Relaxed structures from a DFT study of Si on As's site at the Ga core of the 30° Shockley partial in GaAs (F-43m)

They can include metastable forms and reference structures, such as a clean host or a free molecule. Learned potentials proposed many of the starting structures, and made any amorphous part.

The defect in the dipole's cell (As287Ga288Si, charge +1), relaxed in r2SCAN:
576
Lattice="21.4436 -19.6645 0.9696 20.3312 19.6645 -0.8532 0 0 16.0337" pbc="T T T"
As 12.494 9.401 -0.356
Ga 28.723 10.221 -0.29
As 17.196 6.131 -0.182
Ga 26.45 6.947 -0.19
As 19.487 9.396 -0.166
As 26.424 9.394 -0.206
Ga 14.828 10.213 -0.236
Ga 21.802 10.209 -0.158
As 14.853 12.674 -0.217
Ga 24.111 13.479 -0.155
As 21.911 2.851 -0.061
Ga 17.262 3.681 -0.113
Ga 24.21 3.673 -0.078
As 24.149 6.124 -0.144
Ga 19.514 6.943 -0.147
As 21.802 12.663 -0.13
Ga 17.182 13.491 -0.144
As 17.242 15.948 -0.072
As 24.134 15.932 -0.086
Ga 19.573 16.78 -0.037
As 12.972 -0.457 0.142
Ga 15.218 0.413 0.057
Ga 22.034 0.4 0.057
Ga 12.989 -2.917 0.286
Ga 26.849 -2.873 0.264
As 29.291 -6.947 0.412
As 31.645 -3.602 0.425
Ga 10.73 -6.303 0.465
Ga 31.621 -6.087 0.506
As 10.757 -3.895 0.472
As 8.393 -7.01 0.59
Ga 6.097 -2.901 0.713
Ga 34.009 -2.803 0.836
As 6.136 -0.428 0.849
Ga 3.898 0.442 0.95
As 41.195 -0.419 1.07
Ga 38.897 0.414 1.11
As 34.152 -0.353 1.228
As 4.219 2.883 1.194
Ga 6.58 3.684 1.262
As 6.636 6.141 1.367
Ga 34.491 3.756 1.486
As 34.527 6.196 1.529
Ga 8.981 6.924 1.558
Ga 11.328 10.246 1.622
As 11.428 2.807 1.683
As 32.19 3 1.69
As 13.69 6.127 1.724
Ga 29.896 7.019 1.693
As 29.888 9.451 1.7
As 9.58 -0.622 1.76
Ga 13.744 3.672 1.8
As 27.615 6.146 1.807
Ga 16.018 6.943 1.807
As 16.001 9.398 1.781
As 22.959 9.391 1.844
Ga 18.324 10.214 1.835
Ga 25.267 10.207 1.808
As 25.26 12.656 1.832
As 18.435 2.856 1.917
As 25.373 2.857 1.933
Ga 20.745 3.672 1.932
Ga 27.661 3.694 1.886
As 20.679 6.124 1.867
Ga 22.989 6.939 1.861
As 18.338 12.67 1.862
Ga 20.657 13.489 1.884
Ga 23.022 16.775 1.946
As 30.034 -0.413 2.016
As 20.706 15.945 1.958
As 16.285 -0.414 2.117
As 23.205 -0.423 2.074
Ga 11.765 0.394 2.075
Ga 18.584 0.409 2.078
Ga 25.493 0.406 2.057
As 18.724 -16.789 2.187
Ga 21.038 -15.958 2.159
As 21.104 -13.503 2.242
As 21.041 -3.687 2.197
Ga 16.413 -2.866 2.218
Ga 23.352 -2.874 2.206
Ga 16.5 -12.663 2.302
Ga 23.425 -12.687 2.256
As 16.503 -10.215 2.329
As 23.448 -10.23 2.288
Ga 18.812 -9.403 2.287
Ga 25.773 -9.42 2.335
As 18.789 -6.951 2.273
As 25.764 -6.963 2.313
Ga 14.158 -6.153 2.35
Ga 21.1 -6.139 2.261
As 14.119 -3.701 2.306
As 28.047 -3.688 2.304
Ga 30.365 -2.835 2.343
Ga 28.089 -6.146 2.388
Ga 9.554 -3.009 2.403
Ga 32.173 0.649 2.364
As 30.449 -10.265 2.488
Ga 11.876 -9.43 2.465
As 11.862 -6.99 2.493
As 32.794 -6.942 2.543
Ga 7.232 -6.201 2.61
Ga 35.136 -6.154 2.745
As 7.248 -3.757 2.663
Ga 7.488 0.412 2.74
As 35.191 -3.694 2.818
Ga 37.546 -2.89 2.915
As 2.827 -0.425 2.957
Ga 0.543 0.421 3.003
As 37.785 -0.434 3.112
Ga 35.506 0.373 3.181
As 7.794 2.824 3.255
As 35.619 2.86 3.436
Ga 10.169 3.582 3.608
As 10.163 6.067 3.595
Ga 33.38 7.001 3.552
Ga 31.082 3.855 3.701
As 31.052 6.268 3.686
Ga 12.492 6.925 3.702
As 12.495 9.4 3.652
Ga 28.731 10.235 3.723
As 14.928 2.853 3.849
As 17.19 6.124 3.828
Ga 26.457 6.957 3.815
As 19.487 9.396 3.843
As 26.429 9.406 3.803
Ga 14.827 10.212 3.771
As 14.849 12.674 3.791
As 21.917 2.855 3.949
As 28.843 2.867 3.865
Ga 17.254 3.671 3.9
Ga 24.215 3.676 3.93
As 24.156 6.128 3.866
Ga 19.51 6.941 3.863
Ga 21.804 10.213 3.851
As 21.813 12.67 3.878
Ga 17.18 13.485 3.869
Ga 24.126 13.49 3.853
As 17.237 15.941 3.95
As 24.176 15.948 3.921
Ga 28.916 0.39 4.037
Ga 19.564 16.773 3.978
As 19.77 -0.417 4.079
As 26.635 -0.423 4.09
Ga 15.061 0.41 4.09
Ga 22.062 0.405 4.071
As 22.183 -16.783 4.155
Ga 17.581 -15.958 4.209
Ga 24.513 -15.954 4.173
As 17.58 -3.687 4.22
As 24.531 -3.694 4.232
Ga 19.881 -2.868 4.193
As 12.735 -0.435 4.198
As 17.642 -13.5 4.287
As 24.584 -13.499 4.263
Ga 19.953 -12.68 4.255
Ga 26.916 -12.689 4.33
As 19.966 -10.224 4.288
Ga 15.352 -9.405 4.345
Ga 22.283 -9.411 4.288
As 15.329 -6.959 4.338
As 22.266 -6.956 4.274
Ga 17.634 -6.138 4.279
Ga 24.586 -6.148 4.302
Ga 12.941 -2.882 4.298
Ga 26.846 -2.871 4.272
As 13.051 -10.232 4.433
As 26.95 -10.227 4.353
As 29.298 -6.94 4.416
As 31.66 -3.588 4.412
Ga 29.284 -9.415 4.464
Ga 10.669 -6.135 4.484
Ga 31.628 -6.076 4.507
As 10.636 -3.657 4.496
As 8.382 -6.985 4.603
Ga 6.166 -2.904 4.716
Ga 34.047 -2.855 4.827
As 6.408 -0.44 4.811
Ga 4.08 0.416 4.927
Ga 32.265 0.654 4.86
As 41.167 -0.427 5.101
As 34.393 -0.434 5.212
Ga 38.89 0.418 5.153
As 4.246 2.872 5.193
Ga 6.595 3.674 5.256
As 6.645 6.135 5.364
Ga 34.524 3.769 5.458
As 34.541 6.205 5.531
As 32.243 2.981 5.641
Ga 8.986 6.924 5.559
Ga 11.328 10.246 5.628
As 11.385 2.784 5.714
As 13.677 6.11 5.737
Ga 29.899 7.017 5.709
As 29.89 9.45 5.716
Ga 13.723 3.648 5.818
Ga 27.67 3.691 5.845
As 27.617 6.145 5.812
Ga 16.008 6.933 5.815
As 15.996 9.392 5.788
Ga 18.322 10.209 5.844
Ga 25.264 10.204 5.817
As 25.254 12.651 5.847
As 18.438 2.857 5.924
As 25.381 2.857 5.94
Ga 20.746 3.674 5.938
As 20.679 6.125 5.875
Ga 22.988 6.94 5.867
As 22.957 9.391 5.853
As 18.339 12.666 5.872
Ga 20.659 13.488 5.89
Ga 23.028 16.781 5.944
As 30.268 -0.348 6.001
As 20.712 15.944 5.964
As 16.305 -0.42 6.066
As 23.213 -0.42 6.102
Ga 18.596 0.409 6.054
Ga 25.506 0.406 6.083
As 18.725 -16.784 6.195
Ga 21.039 -15.952 6.17
As 21.046 -3.684 6.213
Ga 16.413 -2.871 6.212
Ga 23.357 -2.872 6.218
As 21.105 -13.497 6.251
Ga 16.513 -12.656 6.306
Ga 23.425 -12.676 6.266
As 16.508 -10.209 6.341
As 23.452 -10.22 6.296
Ga 18.817 -9.399 6.298
Ga 25.778 -9.41 6.345
As 18.791 -6.947 6.287
As 25.777 -6.95 6.32
Ga 14.162 -6.157 6.343
Ga 21.104 -6.136 6.272
As 14.12 -3.706 6.283
As 28.079 -3.665 6.302
Ga 30.402 -2.792 6.332
Ga 11.626 0.383 6.271
Ga 11.876 -9.433 6.434
As 11.865 -6.995 6.432
Ga 28.106 -6.129 6.391
As 30.45 -10.265 6.493
As 32.792 -6.941 6.549
Ga 7.225 -6.211 6.634
Ga 9.521 -3.007 6.622
As 7.223 -3.772 6.712
Ga 35.136 -6.168 6.761
As 35.19 -3.709 6.84
Ga 37.54 -2.888 6.935
As 2.864 -0.417 6.906
Ga 7.346 0.433 6.941
Ga 0.573 0.422 6.979
As 37.763 -0.427 7.156
Ga 35.5 0.453 7.204
As 9.514 -0.614 7.252
As 7.756 2.851 7.284
As 35.628 2.905 7.439
Ga 33.382 7.016 7.549
Ga 10.146 3.6 7.63
As 10.153 6.078 7.606
Ga 31.083 3.765 7.651
As 31.077 6.205 7.68
Ga 12.487 6.928 7.71
As 12.493 9.401 7.659
Ga 28.722 10.222 7.735
As 17.194 6.133 7.837
Ga 26.452 6.946 7.819
As 26.424 9.394 7.811
Ga 14.828 10.209 7.781
As 14.853 12.669 7.803
As 14.948 2.851 7.855
As 28.828 2.892 7.864
Ga 17.26 3.683 7.905
Ga 24.213 3.675 7.931
As 24.15 6.125 7.874
Ga 19.512 6.944 7.87
As 19.485 9.397 7.853
Ga 21.8 10.211 7.86
As 21.801 12.664 7.89
Ga 17.183 13.488 7.878
Ga 24.111 13.48 7.864
As 24.134 15.933 7.935
Ga 29.034 0.451 7.974
As 21.913 2.853 7.957
As 17.243 15.946 7.963
Ga 19.576 16.778 7.988
As 19.734 -0.413 8.093
As 26.738 -0.413 8.08
Ga 15.214 0.414 8.074
Ga 22.037 0.402 8.082
As 22.191 -16.782 8.159
Ga 24.521 -15.956 8.174
Ga 17.605 -15.947 8.223
As 17.565 -3.681 8.23
As 24.552 -3.682 8.238
Ga 19.871 -2.864 8.201
As 12.969 -0.457 8.159
As 17.648 -13.492 8.296
As 24.587 -13.501 8.263
Ga 19.96 -12.675 8.266
Ga 26.922 -12.699 8.332
As 19.974 -10.22 8.296
Ga 22.29 -9.405 8.298
As 15.316 -6.952 8.348
As 22.277 -6.95 8.282
Ga 17.623 -6.134 8.289
Ga 24.598 -6.139 8.308
Ga 12.988 -2.917 8.303
Ga 26.875 -2.867 8.271
As 13.031 -10.205 8.439
As 26.951 -10.234 8.359
Ga 15.343 -9.401 8.353
As 29.294 -6.945 8.424
As 31.641 -3.603 8.419
Ga 29.283 -9.421 8.471
Ga 10.729 -6.302 8.483
Ga 31.624 -6.092 8.519
As 10.757 -3.895 8.49
As 8.392 -7.009 8.613
Ga 6.097 -2.9 8.732
Ga 34.009 -2.89 8.838
As 6.136 -0.427 8.871
Ga 3.897 0.442 8.975
As 41.214 -0.423 9.106
As 34.315 -0.43 9.16
Ga 38.926 0.418 9.168
As 4.217 2.883 9.213
Ga 6.58 3.683 9.28
As 6.634 6.14 9.385
Ga 34.555 3.784 9.479
As 34.538 6.215 9.532
Ga 32.251 0.652 9.631
Ga 8.98 6.922 9.575
Ga 11.325 10.242 9.638
As 11.427 2.807 9.699
As 32.236 3.039 9.686
As 13.688 6.128 9.741
Ga 29.911 6.992 9.7
As 29.895 9.431 9.717
As 9.58 -0.621 9.777
Ga 13.742 3.673 9.817
As 27.62 6.146 9.818
Ga 16.015 6.945 9.825
As 15.998 9.4 9.801
Ga 25.266 10.206 9.823
As 25.26 12.655 9.849
As 18.433 2.857 9.933
As 25.379 2.856 9.942
Ga 20.743 3.674 9.946
Ga 27.661 3.698 9.865
As 20.677 6.125 9.884
Ga 22.987 6.941 9.876
As 22.958 9.392 9.861
Ga 18.322 10.215 9.854
As 18.335 12.671 9.885
Ga 20.655 13.489 9.904
As 20.704 15.944 9.983
Ga 23.021 16.775 9.967
As 16.281 -0.415 10.134
As 23.239 -0.418 10.086
As 30.154 -0.41 10.087
Ga 11.764 0.395 10.092
Ga 18.578 0.409 10.093
Ga 25.541 0.407 10.06
As 18.734 -16.782 10.21
Ga 21.048 -15.954 10.181
As 21.051 -3.682 10.213
Ga 16.411 -2.867 10.235
Ga 23.364 -2.87 10.22
As 21.109 -13.498 10.261
Ga 16.517 -12.654 10.315
Ga 23.43 -12.682 10.274
As 16.508 -10.209 10.344
As 23.453 -10.224 10.305
Ga 18.818 -9.397 10.303
As 25.774 -6.954 10.329
As 18.794 -6.947 10.289
Ga 21.107 -6.134 10.276
As 14.118 -3.703 10.322
As 28.073 -3.675 10.317
Ga 25.778 -9.414 10.352
Ga 14.158 -6.155 10.366
Ga 28.102 -6.141 10.404
Ga 9.554 -3.009 10.421
Ga 30.416 -2.873 10.386
As 30.446 -10.267 10.505
Ga 11.877 -9.435 10.479
As 11.862 -6.995 10.509
As 32.788 -6.947 10.561
Ga 7.231 -6.2 10.629
As 7.249 -3.756 10.682
Ga 35.131 -6.162 10.765
Ga 7.49 0.413 10.758
As 35.167 -3.708 10.857
Ga 37.516 -2.883 10.935
As 2.826 -0.425 10.984
Ga 0.541 0.42 11.041
As 37.715 -0.416 11.126
Ga 35.437 0.452 11.268
As 7.795 2.825 11.273
As 35.627 2.914 11.457
Ga 10.169 3.583 11.625
As 10.163 6.067 11.613
Ga 33.39 6.992 11.568
Ga 31.045 3.796 11.724
As 31.07 6.222 11.696
Ga 12.492 6.926 11.719
As 12.493 9.401 11.67
Ga 28.734 10.227 11.735
As 17.189 6.125 11.846
Ga 26.456 6.955 11.827
As 26.43 9.403 11.817
Ga 14.824 10.218 11.792
As 14.841 12.681 11.817
As 14.928 2.853 11.865
As 28.803 2.892 11.884
Ga 17.253 3.672 11.916
Ga 24.214 3.677 11.938
As 24.155 6.128 11.879
Ga 19.509 6.941 11.88
As 19.487 9.395 11.86
Ga 21.803 10.212 11.868
As 21.813 12.668 11.896
Ga 17.171 13.495 11.887
Ga 24.126 13.489 11.87
As 24.178 15.947 11.939
As 21.917 2.854 11.96
As 17.219 15.953 11.969
Ga 19.55 16.777 11.996
As 19.771 -0.417 12.088
As 26.686 -0.423 12.099
Ga 15.059 0.41 12.107
Ga 22.064 0.404 12.072
Ga 28.958 0.454 12.072
As 22.182 -16.783 12.179
Ga 24.511 -15.955 12.194
Ga 17.602 -15.94 12.234
As 17.58 -3.689 12.235
As 24.543 -3.687 12.247
Ga 19.882 -2.868 12.207
As 12.734 -0.436 12.214
As 17.646 -13.486 12.307
As 24.581 -13.5 12.281
Ga 19.959 -12.672 12.274
Ga 26.913 -12.692 12.348
As 19.97 -10.217 12.305
Ga 22.288 -9.406 12.305
As 22.272 -6.951 12.29
Ga 17.633 -6.14 12.295
Ga 24.593 -6.144 12.318
Ga 12.941 -2.884 12.315
Ga 26.866 -2.877 12.289
As 13.048 -10.24 12.447
As 26.945 -10.232 12.37
Ga 15.351 -9.41 12.362
As 15.328 -6.963 12.354
As 29.288 -6.952 12.437
Ga 29.279 -9.424 12.482
Ga 10.67 -6.139 12.5
Ga 31.617 -6.103 12.534
As 10.637 -3.661 12.513
As 31.653 -3.627 12.452
As 8.383 -6.991 12.618
Ga 6.166 -2.903 12.734
Ga 34.006 -2.799 12.846
As 6.411 -0.439 12.829
Ga 4.084 0.415 12.946
Si 34.249 -0.425 13.14
As 41.123 -0.421 13.122
Ga 38.826 0.411 13.186
As 4.247 2.871 13.211
Ga 6.595 3.673 13.273
As 6.645 6.134 13.381
Ga 34.531 3.776 13.506
Ga 32.233 0.641 13.602
As 34.532 6.21 13.56
Ga 8.985 6.923 13.577
Ga 11.327 10.245 13.648
As 11.386 2.784 13.731
As 32.208 3.037 13.716
Ga 29.905 6.997 13.724
As 29.893 9.435 13.723
Ga 13.724 3.648 13.835
As 13.677 6.111 13.754
As 27.613 6.151 13.828
Ga 16.008 6.935 13.833
As 15.996 9.393 13.806
Ga 25.265 10.201 13.832
As 18.439 2.856 13.938
Ga 27.644 3.705 13.893
As 20.68 6.124 13.89
Ga 22.989 6.938 13.883
As 22.958 9.389 13.868
Ga 18.321 10.211 13.859
As 25.255 12.649 13.862
As 18.337 12.669 13.885
Ga 20.657 13.489 13.905
As 25.365 2.856 13.952
Ga 20.748 3.673 13.953
As 20.709 15.945 13.976
Ga 23.026 16.781 13.958
As 16.305 -0.421 14.08
As 23.205 -0.423 14.099
As 30.126 -0.391 14.113
Ga 18.597 0.408 14.065
Ga 25.494 0.404 14.079
As 18.712 -16.789 14.223
Ga 21.029 -15.955 14.192
As 21.044 -3.686 14.226
Ga 16.413 -2.872 14.228
Ga 23.355 -2.874 14.231
As 21.1 -13.5 14.271
Ga 16.509 -12.657 14.33
Ga 23.42 -12.679 14.284
As 23.448 -10.223 14.314
Ga 18.815 -9.4 14.316
As 25.77 -6.956 14.339
As 18.789 -6.949 14.304
Ga 21.102 -6.138 14.288
As 14.12 -3.708 14.3
As 28.064 -3.677 14.333
Ga 11.628 0.384 14.288
As 16.504 -10.21 14.36
Ga 25.774 -9.415 14.363
As 11.865 -7.001 14.448
Ga 14.162 -6.16 14.359
Ga 28.098 -6.142 14.415
Ga 30.398 -2.851 14.383
As 30.449 -10.267 14.512
Ga 11.877 -9.441 14.453
As 32.789 -6.945 14.574
Ga 7.226 -6.213 14.647
Ga 9.523 -3.008 14.638
As 7.224 -3.774 14.726
Ga 35.126 -6.143 14.786
As 35.158 -3.687 14.86
As 2.856 -0.416 14.917
Ga 37.505 -2.872 14.952
Ga 0.562 0.42 14.985
Ga 7.35 0.433 14.957
As 37.634 -0.406 15.173
Ga 35.3 0.434 15.196
As 9.517 -0.615 15.268
As 7.758 2.852 15.3
As 35.596 2.886 15.485
Ga 10.148 3.601 15.647
As 10.154 6.079 15.624
Ga 33.373 7.012 15.587
As 31.06 6.219 15.714
Ga 12.488 6.929 15.728
Ga 31.045 3.784 15.756
As 14.95 2.851 15.872
As 28.792 2.895 15.895
As 19.732 -0.415 16.104
As 26.645 -0.423 16.098
Ga 28.907 0.452 16.058
As 22.189 -16.785 16.175
Ga 17.573 -15.957 16.245
Ga 24.519 -15.958 16.19
As 17.564 -3.683 16.246
Ga 19.869 -2.866 16.217
As 17.636 -13.5 16.318
As 24.585 -13.503 16.28
Ga 19.949 -12.681 16.284
Ga 26.92 -12.701 16.349
As 19.967 -10.226 16.314
Ga 22.283 -9.411 16.316
As 22.268 -6.957 16.299
Ga 17.622 -6.136 16.306
Ga 24.587 -6.148 16.327
As 24.533 -3.692 16.256
As 26.949 -10.236 16.377
Ga 15.34 -9.403 16.373
As 15.314 -6.953 16.366
As 13.028 -10.208 16.461
Ga 29.282 -9.422 16.489
